Relaxed structures from a DFT study of Ni substituting for Al at the (101)[010] symmetric tilt grain boundary in θ-CuAl2

They can include metastable forms and reference structures, such as a clean host or a free molecule. Learned potentials proposed many of the starting structures, and made any amorphous part.

A periodic cell (Al111Cu56Ni), relaxed in r2SCAN with the first 28 atoms held:
168
Lattice="9.0021 -3.8423 0 6.0014 7.6847 0 0 0 26.5595" pbc="T T T"
Cu 6.043 -1.487 0
Al 4.078 0.1 0
Al 10.079 0.101 0
Al 1.006 0.968 0
Al 7.007 0.969 0
Cu 3.042 2.355 0
Cu 9.043 2.356 0
Al 7.079 3.943 0
Al 13.08 3.943 0
Al 4.006 4.811 0
Al 10.007 4.811 0
Cu 6.042 6.198 0
Al 8.067 -1.391 1.569
Al 5.066 2.451 1.569
Al 11.068 2.452 1.569
Al 8.067 6.294 1.569
Cu 8.968 -3.787 1.955
Cu 5.968 0.055 1.955
Cu 11.969 0.055 1.955
Cu 8.968 3.897 1.955
Cu 8.968 -3.787 24.604
Cu 5.968 0.055 24.604
Cu 11.969 0.055 24.604
Cu 8.968 3.897 24.604
Al 8.067 -1.391 24.991
Al 5.066 2.451 24.991
Al 11.068 2.452 24.991
Al 8.067 6.294 24.991
Al 2.104 1.587 2.365
Al 8.102 1.591 2.369
Al 5.109 5.429 2.367
Al 11.102 5.434 2.37
Al 3.973 0.087 3.521
Al 9.974 0.086 3.503
Al 6.974 3.922 3.515
Al 12.974 3.93 3.504
Cu 9.009 -2.251 3.813
Cu 6.006 1.588 3.822
Cu 12.014 1.592 3.813
Cu 9.006 5.44 3.815
Al 6.965 -0.756 4.184
Al 3.972 3.087 4.182
Al 9.969 3.094 4.174
Al 6.965 6.931 4.182
Al 2.057 1.594 5.372
Al 8.065 1.589 5.363
Al 5.066 5.422 5.374
Al 11.058 5.441 5.373
Cu 9.019 -0.752 5.695
Cu 3.008 -0.744 5.714
Cu 6.02 3.07 5.72
Cu 12.03 3.088 5.698
Al 8.054 -3.073 6.046
Al 11.085 0.739 6.037
Al 8.054 4.598 6.039
Al 5.107 0.704 6.076
Al 9.985 3.108 7.211
Al 3.987 3.079 7.26
Al 6.959 6.94 7.253
Al 7.051 -0.735 7.368
Cu 9.075 0.781 7.546
Cu 3.021 0.751 7.596
Cu 6.023 4.572 7.598
Cu 12.021 4.595 7.571
Al 3.968 -1.608 7.914
Al 9.947 -1.565 7.923
Al 7.016 2.2 7.929
Al 12.978 2.244 7.91
Al 8.04 -3.057 9.105
Al 5.093 0.714 9.129
Al 11.046 0.739 9.113
Al 8.057 4.582 9.115
Cu 9.063 2.256 9.429
Cu 5.982 -1.633 9.487
Cu 3.007 2.236 9.476
Cu 6.002 6.08 9.473
Ni 8.008 -0.074 9.681
Al 2.01 -0.056 9.793
Al 5.106 3.683 9.821
Al 11.046 3.742 9.768
Al 9.707 -1.461 10.818
Al 7.025 2.046 10.846
Al 3.88 -1.619 10.913
Al 12.91 2.206 10.9
Cu 6.029 -0.13 11.337
Cu 3.025 3.756 11.313
Cu 9.03 3.756 11.323
Cu 6.028 7.642 11.318
Al 6.912 -2.477 11.703
Al 9.847 1.324 11.672
Al 3.929 1.359 11.709
Al 6.916 5.229 11.708
Al 10.954 -1.011 13.228
Cu 8.926 -2.382 13.276
Al 4.983 -1.01 13.283
Al 1.893 -0.124 13.283
Al 7.896 -0.125 13.256
Cu 5.927 1.447 13.276
Cu 11.921 1.459 13.25
Al 7.903 2.901 13.254
Al 13.953 2.875 13.265
Al 4.895 3.716 13.28
Al 10.888 3.709 13.293
Cu 8.936 5.305 13.274
Al 3.909 1.358 14.84
Al 9.891 1.357 14.815
Al 6.902 5.209 14.843
Al 6.903 -2.49 14.851
Cu 6.009 -0.085 15.243
Cu 2.999 3.755 15.206
Cu 9.005 3.753 15.222
Cu 6.005 7.601 15.233
Al 3.881 -1.622 15.648
Al 9.886 -1.613 15.62
Al 6.883 2.223 15.638
Al 12.882 2.219 15.632
Al 2.012 -0.103 16.774
Al 8.021 -0.114 16.777
Al 5.013 3.735 16.768
Al 11.019 3.731 16.774
Cu 5.985 -1.618 17.094
Cu 2.982 2.23 17.078
Cu 8.985 2.226 17.082
Cu 5.981 6.069 17.088
Al 11.025 0.733 17.433
Al 8.027 4.572 17.447
Al 8.027 -3.111 17.454
Al 5.024 0.733 17.453
Al 3.941 -1.616 18.648
Al 9.945 -1.61 18.642
Al 6.945 2.228 18.643
Al 12.941 2.225 18.647
Cu 2.984 0.734 18.97
Cu 8.99 0.734 18.971
Cu 5.989 4.575 18.97
Cu 11.988 4.572 18.977
Al 6.942 -0.767 19.319
Al 3.942 3.076 19.31
Al 9.942 3.076 19.315
Al 6.939 6.919 19.316
Al 8.032 -3.108 20.515
Al 5.03 0.736 20.51
Al 11.035 0.734 20.51
Al 8.033 4.577 20.511
Cu 2.984 -0.764 20.855
Cu 8.988 -0.764 20.855
Cu 5.987 3.078 20.853
Cu 11.987 3.075 20.858
Al 2.032 1.584 21.183
Al 8.032 1.583 21.182
Al 5.032 5.423 21.183
Al 11.032 5.424 21.185
Al 6.949 -0.763 22.381
Al 3.95 3.078 22.382
Al 9.95 3.079 22.381
Al 6.949 6.921 22.381
Cu 8.993 -2.259 22.742
Cu 5.992 1.583 22.741
Cu 11.992 1.582 22.743
Cu 8.991 5.427 22.743
Al 3.959 0.076 23.052
Al 9.96 0.074 23.053
Al 6.96 3.917 23.05
Al 12.961 3.916 23.055
Al 2.095 1.585 24.192
Al 8.096 1.585 24.19
Al 5.097 5.426 24.19
Al 11.098 5.428 24.19

A periodic cell (Al111Cu56Ni), relaxed in r2SCAN with the first 28 atoms held:
168
Lattice="9.0021 -3.8423 0 6.0014 7.6847 0 0 0 26.5595" pbc="T T T"
Cu 6.043 -1.487 0
Al 4.078 0.1 0
Al 10.079 0.101 0
Al 1.006 0.968 0
Al 7.007 0.969 0
Cu 3.042 2.355 0
Cu 9.043 2.356 0
Al 7.079 3.943 0
Al 13.08 3.943 0
Al 4.006 4.811 0
Al 10.007 4.811 0
Cu 6.042 6.198 0
Al 8.067 -1.391 1.569
Al 5.066 2.451 1.569
Al 11.068 2.452 1.569
Al 8.067 6.294 1.569
Cu 8.968 -3.787 1.955
Cu 5.968 0.055 1.955
Cu 11.969 0.055 1.955
Cu 8.968 3.897 1.955
Cu 8.968 -3.787 24.604
Cu 5.968 0.055 24.604
Cu 11.969 0.055 24.604
Cu 8.968 3.897 24.604
Al 8.067 -1.391 24.991
Al 5.066 2.451 24.991
Al 11.068 2.452 24.991
Al 8.067 6.294 24.991
Al 2.098 1.589 2.372
Al 8.101 1.588 2.37
Al 5.099 5.43 2.369
Al 11.1 5.432 2.368
Al 3.967 0.08 3.51
Al 9.968 0.081 3.514
Al 6.968 3.922 3.509
Al 12.968 3.925 3.51
Cu 8.998 -2.251 3.816
Cu 6.001 1.589 3.815
Cu 12.001 1.589 3.816
Cu 9 5.43 3.816
Al 6.958 -0.756 4.182
Al 3.958 3.084 4.179
Al 9.955 3.083 4.179
Al 6.955 6.927 4.176
Al 2.043 1.591 5.367
Al 8.052 1.586 5.379
Al 5.045 5.431 5.369
Al 11.047 5.433 5.373
Cu 2.997 -0.76 5.704
Cu 9.004 -0.755 5.713
Cu 6.007 3.082 5.706
Cu 11.997 3.085 5.705
Al 8.046 -3.095 6.044
Al 5.054 0.738 6.04
Al 8.057 4.58 6.049
Al 11.046 0.746 6.052
Al 3.958 3.091 7.234
Al 6.955 6.934 7.232
Al 6.965 -0.752 7.253
Al 9.959 3.083 7.256
Cu 3.009 0.749 7.574
Cu 9.009 0.737 7.61
Cu 6.008 4.586 7.581
Cu 12.01 4.586 7.584
Al 3.964 -1.602 7.914
Al 9.971 -1.599 7.929
Al 6.968 2.24 7.921
Al 12.963 2.239 7.908
Al 8.068 -3.096 9.101
Al 5.059 0.736 9.088
Al 11.063 0.743 9.144
Al 8.05 4.582 9.116
Cu 6.025 -1.608 9.469
Cu 9.012 2.224 9.493
Cu 3.005 2.255 9.459
Cu 6.008 6.084 9.459
Al 8.139 -0.174 9.849
Al 2.019 -0.071 9.759
Al 5.036 3.747 9.774
Al 11.032 3.752 9.783
Al 3.893 -1.588 10.914
Al 6.908 2.211 10.912
Al 12.905 2.237 10.919
Al 10.095 -1.616 11.221
Cu 6.051 -0.088 11.32
Cu 9.027 3.778 11.335
Cu 6.024 7.602 11.315
Cu 3.063 3.789 11.359
Al 3.958 1.325 11.62
Al 6.959 -2.485 11.701
Al 6.923 5.221 11.714
Al 9.932 1.343 11.762
Cu 8.947 -2.414 13.286
Al 5.074 -1.058 13.283
Al 1.927 -0.075 13.297
Al 7.962 -0.148 13.294
Cu 5.973 1.425 13.284
Cu 11.95 1.458 13.286
Ni 2.564 2.292 13.284
Al 14.018 2.821 13.283
Al 7.953 2.889 13.282
Al 4.857 3.671 13.289
Al 10.911 3.709 13.295
Cu 8.961 5.342 13.285
Al 9.932 1.339 14.811
Al 6.955 -2.492 14.869
Al 3.955 1.321 14.947
Al 6.92 5.214 14.857
Cu 3.062 3.788 15.212
Cu 9.022 3.777 15.236
Al 10.093 -1.614 15.346
Cu 6.049 -0.086 15.251
Cu 6.02 7.601 15.257
Al 12.904 2.238 15.644
Al 3.891 -1.584 15.65
Al 6.909 2.214 15.653
Al 8.141 -0.175 16.713
Al 2.018 -0.072 16.802
Al 5.037 3.744 16.789
Al 11.032 3.752 16.779
Cu 6.024 -1.608 17.097
Cu 9.012 2.223 17.075
Cu 3.004 2.254 17.107
Cu 6.006 6.083 17.109
Al 11.059 0.741 17.426
Al 8.063 -3.099 17.466
Al 5.054 0.738 17.478
Al 8.044 4.579 17.452
Al 9.972 -1.599 18.638
Al 6.968 2.241 18.645
Al 3.963 -1.601 18.652
Al 12.963 2.24 18.66
Cu 3.005 0.747 18.988
Cu 9.006 0.736 18.955
Cu 6.005 4.585 18.983
Cu 12.007 4.585 18.98
Al 6.966 -0.753 19.314
Al 3.958 3.09 19.331
Al 9.959 3.083 19.309
Al 6.956 6.934 19.332
Al 8.043 -3.096 20.519
Al 5.044 0.742 20.524
Al 11.043 0.746 20.512
Al 8.051 4.581 20.513
Cu 2.996 -0.76 20.861
Cu 9.004 -0.754 20.853
Cu 6.007 3.083 20.859
Cu 11.996 3.087 20.86
Al 2.04 1.59 21.193
Al 8.049 1.587 21.182
Al 5.04 5.428 21.193
Al 11.045 5.432 21.19
Al 6.962 -0.754 22.381
Al 3.96 3.085 22.383
Al 9.96 3.084 22.386
Al 6.957 6.929 22.385
Cu 8.997 -2.251 22.745
Cu 6 1.589 22.746
Cu 11.999 1.588 22.745
Cu 8.999 5.43 22.745
Al 3.964 0.081 23.056
Al 9.965 0.082 23.053
Al 6.965 3.923 23.056
Al 12.966 3.922 23.056
Al 2.096 1.588 24.192
Al 8.101 1.586 24.192
Al 5.098 5.429 24.193
Al 11.101 5.427 24.195

A slab (Al111Cu56Ni), relaxed in r2SCAN with the first 28 atoms held:
168
Lattice="9.0021 -3.8423 0 6.0014 7.6847 0 0 0 38.04" pbc="T T F"
Cu 5.957 0.001 16.125
Cu 11.958 0.001 16.125
Cu 8.958 3.843 16.125
Cu 14.96 3.843 16.125
Al 8.061 -1.443 16.526
Al 5.061 2.399 16.526
Al 11.062 2.399 16.526
Al 8.061 6.241 16.526
Cu 6.03 -1.553 18.077
Al 4.078 0.04 18.078
Al 10.079 0.041 18.078
Al 1.004 0.894 18.084
Al 7.005 0.895 18.084
Cu 3.03 2.289 18.077
Cu 9.031 2.29 18.077
Al 7.079 3.883 18.078
Al 13.08 3.883 18.078
Al 4.005 4.737 18.084
Al 10.006 4.737 18.084
Cu 6.03 6.132 18.077
Al 8.042 -1.456 19.645
Al 5.041 2.386 19.645
Al 11.043 2.386 19.645
Al 8.042 6.228 19.645
Cu 5.951 -0.002 20.035
Cu 11.953 -0.001 20.035
Cu 8.952 3.841 20.035
Cu 14.954 3.84 20.035
Al 7.316 -2.096 6.496
Al 4.314 1.744 6.497
Al 10.316 1.744 6.496
Al 7.314 5.587 6.496
Cu 5.97 -0.026 6.762
Cu 11.972 -0.025 6.76
Cu 8.97 3.817 6.762
Cu 14.972 3.817 6.761
Al 3.991 -1.568 7.146
Al 9.994 -1.567 7.143
Al 6.992 2.274 7.146
Al 12.995 2.275 7.144
Al 2.01 -0.078 8.303
Al 8.013 -0.079 8.304
Al 5.011 3.765 8.303
Al 11.013 3.763 8.304
Cu 5.998 -1.62 8.653
Cu 2.997 2.224 8.652
Cu 8.998 2.223 8.652
Cu 5.998 6.066 8.653
Al 8.017 -3.143 9.005
Al 5.015 0.699 9.006
Al 11.017 0.699 9.005
Al 8.016 4.541 9.006
Al 3.955 -1.643 10.179
Al 9.957 -1.642 10.178
Al 6.955 2.199 10.178
Al 12.958 2.2 10.178
Cu 2.98 0.692 10.528
Cu 8.981 0.692 10.529
Cu 5.981 4.534 10.528
Cu 11.982 4.534 10.528
Al 6.946 -0.802 10.855
Al 3.945 3.04 10.853
Al 9.947 3.04 10.854
Al 6.945 6.883 10.854
Al 8.028 -3.155 12.045
Al 5.026 0.688 12.044
Al 11.029 0.687 12.044
Al 8.028 4.53 12.044
Cu 2.982 -0.811 12.396
Cu 8.984 -0.811 12.396
Cu 5.984 3.031 12.395
Cu 11.985 3.031 12.396
Al 2.025 1.539 12.72
Al 8.026 1.538 12.72
Al 5.025 5.381 12.72
Al 11.027 5.381 12.72
Al 6.94 -0.813 13.909
Al 3.939 3.029 13.909
Al 9.941 3.029 13.909
Al 6.939 6.871 13.909
Cu 8.982 -2.309 14.27
Cu 5.981 1.534 14.269
Cu 11.982 1.533 14.269
Cu 8.982 5.376 14.269
Al 3.947 0.023 14.591
Al 9.95 0.021 14.591
Al 6.949 3.865 14.59
Al 12.951 3.863 14.59
Al 2.081 1.533 15.721
Al 8.082 1.533 15.719
Al 5.082 5.375 15.719
Al 11.085 5.375 15.719
Al 5.076 5.378 20.449
Al 2.071 1.536 20.452
Al 8.084 1.53 20.451
Al 11.082 5.374 20.45
Al 3.945 0.023 21.563
Al 9.944 0.025 21.585
Al 6.942 3.869 21.565
Al 12.948 3.869 21.583
Cu 8.978 -2.313 21.906
Cu 5.98 1.53 21.887
Cu 11.981 1.534 21.898
Cu 8.982 5.371 21.889
Al 3.934 3.026 22.249
Al 9.943 3.026 22.25
Al 6.943 6.872 22.246
Al 6.942 -0.815 22.253
Al 2.031 1.528 23.437
Al 8.035 1.528 23.425
Al 5.03 5.375 23.429
Al 11.039 5.371 23.436
Cu 2.986 -0.822 23.759
Cu 8.987 -0.827 23.796
Cu 5.986 3.025 23.759
Cu 11.989 3.027 23.787
Al 8.045 -3.166 24.143
Al 5.034 0.674 24.1
Al 11.021 0.687 24.125
Al 8.032 4.522 24.112
Al 6.932 -0.802 25.322
Al 3.945 3.02 25.276
Al 9.936 3.033 25.306
Al 6.959 6.85 25.313
Cu 2.986 0.668 25.619
Cu 8.963 0.685 25.638
Cu 5.972 4.524 25.619
Cu 11.997 4.529 25.65
Al 3.936 -1.664 25.975
Al 9.957 -1.674 26.018
Al 6.935 2.18 25.97
Al 12.927 2.176 25.998
Al 5.026 0.684 27.148
Al 8.012 4.54 27.15
Al 8.047 -3.13 27.222
Al 10.977 0.656 27.172
Cu 5.969 -1.653 27.504
Cu 3.033 2.192 27.451
Cu 8.962 2.182 27.49
Cu 5.967 6.011 27.49
Al 5.037 3.664 27.822
Al 10.978 3.706 27.838
Al 8.084 -0.229 27.914
Al 1.92 -0.057 27.861
Ni 9.841 -1.753 28.66
Al 3.889 -1.624 29.001
Al 6.961 2.14 29.027
Al 12.894 2.152 28.958
Cu 2.958 3.688 29.293
Cu 8.934 3.714 29.349
Cu 5.929 -0.14 29.361
Cu 5.887 7.501 29.392
Al 6.88 -2.467 29.721
Al 9.864 1.335 29.695
Al 3.913 1.399 29.681
Al 6.93 5.256 29.706
Al 1.906 -0.019 30.823
Al 4.947 3.761 30.84
Al 7.927 -0.163 30.883
Al 10.897 3.695 30.861
Al 10.604 -0.919 31.142
Cu 8.832 -2.475 31.233
Cu 11.892 1.368 31.179
Cu 5.976 1.458 31.243
Cu 8.968 5.319 31.239
Al 4.582 -0.569 31.521
Al 13.54 3.125 31.493
Al 7.609 3.257 31.513

A slab (Al111Cu56Ni), relaxed in r2SCAN with the first 28 atoms held:
168
Lattice="9.0021 -3.8423 0 6.0014 7.6847 0 0 0 38.04" pbc="T T F"
Cu 5.957 0.001 16.125
Cu 11.958 0.001 16.125
Cu 8.958 3.843 16.125
Cu 14.96 3.843 16.125
Al 8.061 -1.443 16.526
Al 5.061 2.399 16.526
Al 11.062 2.399 16.526
Al 8.061 6.241 16.526
Cu 6.03 -1.553 18.077
Al 4.078 0.04 18.078
Al 10.079 0.041 18.078
Al 1.004 0.894 18.084
Al 7.005 0.895 18.084
Cu 3.03 2.289 18.077
Cu 9.031 2.29 18.077
Al 7.079 3.883 18.078
Al 13.08 3.883 18.078
Al 4.005 4.737 18.084
Al 10.006 4.737 18.084
Cu 6.03 6.132 18.077
Al 8.042 -1.456 19.645
Al 5.041 2.386 19.645
Al 11.043 2.386 19.645
Al 8.042 6.228 19.645
Cu 5.951 -0.002 20.035
Cu 11.953 -0.001 20.035
Cu 8.952 3.841 20.035
Cu 14.954 3.84 20.035
Al 7.314 -2.096 6.497
Al 4.312 1.745 6.498
Al 10.316 1.747 6.497
Al 7.313 5.587 6.497
Cu 5.969 -0.024 6.761
Cu 11.97 -0.024 6.761
Cu 8.97 3.818 6.762
Cu 14.971 3.818 6.761
Al 3.991 -1.567 7.145
Al 9.993 -1.567 7.144
Al 6.991 2.276 7.145
Al 12.994 2.276 7.144
Al 2.01 -0.078 8.304
Al 8.011 -0.078 8.303
Al 5.01 3.765 8.304
Al 11.012 3.765 8.304
Cu 5.997 -1.618 8.653
Cu 2.996 2.224 8.654
Cu 8.997 2.224 8.653
Cu 5.997 6.067 8.653
Al 8.015 -3.142 9.006
Al 5.014 0.7 9.006
Al 11.015 0.7 9.006
Al 8.014 4.543 9.006
Al 3.954 -1.642 10.178
Al 9.956 -1.642 10.179
Al 6.955 2.2 10.178
Al 12.956 2.201 10.178
Cu 2.979 0.692 10.529
Cu 8.98 0.692 10.528
Cu 5.979 4.535 10.528
Cu 11.981 4.535 10.528
Al 6.944 -0.801 10.855
Al 3.943 3.041 10.855
Al 9.946 3.041 10.854
Al 6.944 6.883 10.854
Al 8.027 -3.154 12.044
Al 5.026 0.688 12.045
Al 11.027 0.688 12.044
Al 8.027 4.53 12.044
Cu 2.982 -0.811 12.396
Cu 8.984 -0.811 12.396
Cu 5.983 3.032 12.396
Cu 11.984 3.032 12.396
Al 2.024 1.539 12.72
Al 8.025 1.538 12.72
Al 5.024 5.381 12.72
Al 11.026 5.381 12.72
Al 6.939 -0.813 13.909
Al 3.939 3.029 13.909
Al 9.94 3.029 13.909
Al 6.938 6.871 13.909
Cu 8.982 -2.309 14.27
Cu 5.981 1.534 14.27
Cu 11.983 1.534 14.27
Cu 8.982 5.376 14.269
Al 3.948 0.022 14.591
Al 9.95 0.022 14.59
Al 6.948 3.864 14.591
Al 12.951 3.864 14.59
Al 2.082 1.533 15.72
Al 8.083 1.533 15.72
Al 5.082 5.375 15.72
Al 11.082 5.376 15.719
Al 2.08 1.533 20.448
Al 8.083 1.532 20.449
Al 11.081 5.375 20.448
Al 5.082 5.373 20.451
Al 3.947 0.028 21.573
Al 9.95 0.025 21.579
Al 6.95 3.868 21.579
Al 12.948 3.87 21.579
Cu 8.986 -2.311 21.897
Cu 5.986 1.531 21.893
Cu 11.984 1.532 21.893
Cu 8.986 5.375 21.898
Al 6.943 -0.817 22.248
Al 3.945 3.032 22.249
Al 9.948 3.03 22.253
Al 6.947 6.873 22.252
Al 2.041 1.532 23.433
Al 8.039 1.53 23.429
Al 5.035 5.373 23.435
Al 11.041 5.366 23.441
Cu 2.996 -0.813 23.774
Cu 8.989 -0.821 23.779
Cu 5.99 3.026 23.775
Cu 11.995 3.025 23.776
Al 8.042 -3.168 24.127
Al 5.042 0.683 24.115
Al 11.044 0.681 24.125
Al 8.038 4.529 24.118
Al 6.944 -0.825 25.304
Al 3.953 3.039 25.308
Al 9.95 3.029 25.305
Al 6.963 6.879 25.317
Cu 3.002 0.692 25.633
Cu 9.002 0.691 25.627
Cu 5.995 4.545 25.629
Cu 11.995 4.505 25.661
Al 3.966 -1.655 25.991
Al 9.985 -1.636 25.993
Al 6.958 2.193 25.981
Al 12.938 2.152 25.997
Al 8.061 -3.149 27.167
Al 5.054 0.676 27.173
Al 8.033 4.548 27.16
Al 11.015 0.703 27.275
Cu 6.015 -1.685 27.525
Cu 3.038 2.182 27.505
Cu 8.982 2.194 27.491
Cu 6.004 6.041 27.519
Al 2.055 -0.156 27.845
Al 8.046 -0.151 27.795
Al 5.049 3.711 27.829
Al 11.019 3.623 27.869
Al 4 -1.661 29.032
Al 10.028 -1.585 28.995
Al 6.962 2.214 28.972
Al 12.994 2.175 29.078
Cu 8.992 3.71 29.335
Cu 6.04 -0.125 29.375
Cu 3.112 3.687 29.4
Cu 6.019 7.591 29.376
Ni 10.307 1.533 29.57
Al 4.021 1.405 29.74
Al 7.011 5.249 29.743
Al 6.998 -2.378 29.76
Al 8.262 0.209 30.588
Al 10.992 3.615 30.815
Al 2.027 -0.08 30.868
Al 5.088 3.705 30.927
Cu 9.095 -2.252 31.209
Cu 6.112 1.434 31.244
Cu 12.207 1.472 31.315
Cu 9.075 5.272 31.252
Al 10.718 -0.424 31.428
Al 4.666 -0.575 31.527
Al 7.839 3.131 31.495
Al 13.706 3.37 31.546

A slab (Al111Cu56Ni), relaxed in r2SCAN with the first 28 atoms held:
168
Lattice="9.0021 -3.8423 0 6.0014 7.6847 0 0 0 38.04" pbc="T T F"
Cu 5.957 0.001 16.125
Cu 11.958 0.001 16.125
Cu 8.958 3.843 16.125
Cu 14.96 3.843 16.125
Al 8.061 -1.443 16.526
Al 5.061 2.399 16.526
Al 11.062 2.399 16.526
Al 8.061 6.241 16.526
Cu 6.03 -1.553 18.077
Al 4.078 0.04 18.078
Al 10.079 0.041 18.078
Al 1.004 0.894 18.084
Al 7.005 0.895 18.084
Cu 3.03 2.289 18.077
Cu 9.031 2.29 18.077
Al 7.079 3.883 18.078
Al 13.08 3.883 18.078
Al 4.005 4.737 18.084
Al 10.006 4.737 18.084
Cu 6.03 6.132 18.077
Al 8.042 -1.456 19.645
Al 5.041 2.386 19.645
Al 11.043 2.386 19.645
Al 8.042 6.228 19.645
Cu 5.951 -0.002 20.035
Cu 11.953 -0.001 20.035
Cu 8.952 3.841 20.035
Cu 14.954 3.84 20.035
Al 7.582 -1.922 6.535
Al 4.325 1.713 6.515
Al 10.314 1.783 6.481
Al 7.317 5.585 6.517
Cu 14.916 3.761 6.747
Cu 11.907 -0.082 6.774
Cu 6 -0.029 6.79
Cu 8.978 3.837 6.776
Al 12.978 2.204 7.135
Al 7.008 2.283 7.132
Al 3.971 -1.535 7.18
Ni 9.705 -1.693 7.856
Al 1.939 0.003 8.264
Al 8.021 -0.029 8.347
Al 5.015 3.733 8.305
Al 11.036 3.771 8.271
Cu 5.996 -1.624 8.646
Cu 3.04 2.2 8.642
Cu 8.994 2.254 8.674
Cu 5.98 6.026 8.656
Al 10.903 0.598 8.918
Al 8.045 -3.168 8.991
Al 5.042 0.692 9.035
Al 8.009 4.549 9.02
Al 12.915 2.136 10.141
Al 9.991 -1.666 10.242
Al 3.954 -1.646 10.18
Al 6.964 2.199 10.191
Cu 2.995 0.677 10.532
Cu 5.978 4.522 10.543
Cu 12.008 4.521 10.498
Cu 8.982 0.713 10.562
Al 3.955 3.019 10.847
Al 9.961 3.05 10.848
Al 6.97 6.853 10.84
Al 6.928 -0.795 10.87
Al 8.046 -3.168 12.026
Al 11.035 0.675 12.032
Al 5.026 0.684 12.062
Al 8.031 4.527 12.051
Cu 2.99 -0.817 12.405
Cu 8.984 -0.819 12.397
Cu 5.984 3.027 12.409
Cu 11.998 3.023 12.376
Al 2.046 1.531 12.74
Al 8.025 1.538 12.737
Al 5.027 5.376 12.716
Al 11.031 5.366 12.703
Al 6.94 -0.818 13.909
Al 3.939 3.031 13.915
Al 9.949 3.03 13.905
Al 6.946 6.865 13.912
Cu 8.985 -2.317 14.265
Cu 5.985 1.535 14.28
Cu 11.983 1.534 14.263
Cu 8.989 5.372 14.275
Al 3.95 0.017 14.601
Al 9.953 0.017 14.588
Al 6.95 3.865 14.597
Al 12.952 3.861 14.579
Al 2.084 1.532 15.721
Al 8.092 1.528 15.722
Al 5.081 5.378 15.716
Al 11.092 5.37 15.719
Al 2.078 1.535 20.451
Al 8.078 1.535 20.452
Al 5.078 5.376 20.452
Al 11.08 5.376 20.451
Al 3.945 0.029 21.577
Al 9.947 0.03 21.577
Al 6.945 3.87 21.577
Al 12.947 3.871 21.578
Cu 8.98 -2.308 21.893
Cu 5.98 1.534 21.894
Cu 11.982 1.534 21.894
Cu 8.98 5.377 21.894
Al 6.94 -0.812 22.249
Al 3.941 3.031 22.248
Al 9.942 3.032 22.249
Al 6.94 6.874 22.249
Al 2.032 1.534 23.434
Al 8.033 1.534 23.435
Al 5.032 5.375 23.435
Al 11.034 5.376 23.435
Cu 2.985 -0.813 23.776
Cu 8.987 -0.813 23.776
Cu 5.986 3.03 23.776
Cu 11.988 3.03 23.776
Al 8.035 -3.155 24.123
Al 5.034 0.687 24.122
Al 11.036 0.686 24.123
Al 8.035 4.528 24.122
Al 6.949 -0.807 25.313
Al 3.948 3.036 25.313
Al 9.95 3.035 25.313
Al 6.949 6.878 25.313
Cu 2.987 0.692 25.639
Cu 8.989 0.692 25.64
Cu 5.988 4.534 25.64
Cu 11.99 4.534 25.64
Al 3.951 -1.652 25.988
Al 9.953 -1.652 25.987
Al 6.952 2.191 25.988
Al 12.954 2.191 25.988
Al 8.041 -3.145 27.169
Al 5.04 0.697 27.168
Al 11.042 0.697 27.168
Al 8.041 4.539 27.168
Cu 6.002 -1.654 27.509
Cu 3.001 2.188 27.509
Cu 9.003 2.188 27.509
Cu 6.002 6.031 27.509
Al 2.034 -0.154 27.851
Al 8.035 -0.154 27.85
Al 5.034 3.689 27.851
Al 11.036 3.689 27.851
Al 3.974 -1.653 29.035
Al 9.976 -1.653 29.036
Al 6.975 2.189 29.035
Al 12.977 2.189 29.035
Cu 5.99 -0.124 29.374
Cu 2.989 3.719 29.375
Cu 8.991 3.719 29.374
Cu 5.99 7.561 29.374
Al 6.974 -2.429 29.734
Al 3.972 1.414 29.734
Al 9.975 1.414 29.735
Al 6.973 5.255 29.734
Al 1.993 -0.08 30.888
Al 7.995 -0.079 30.888
Al 4.994 3.763 30.888
Al 10.996 3.764 30.888
Cu 9.018 -2.377 31.27
Cu 6.017 1.465 31.27
Cu 12.019 1.465 31.27
Cu 9.018 5.307 31.269
Al 4.674 -0.603 31.535
Al 10.674 -0.6 31.535
Al 7.673 3.24 31.535
Al 13.676 3.24 31.535
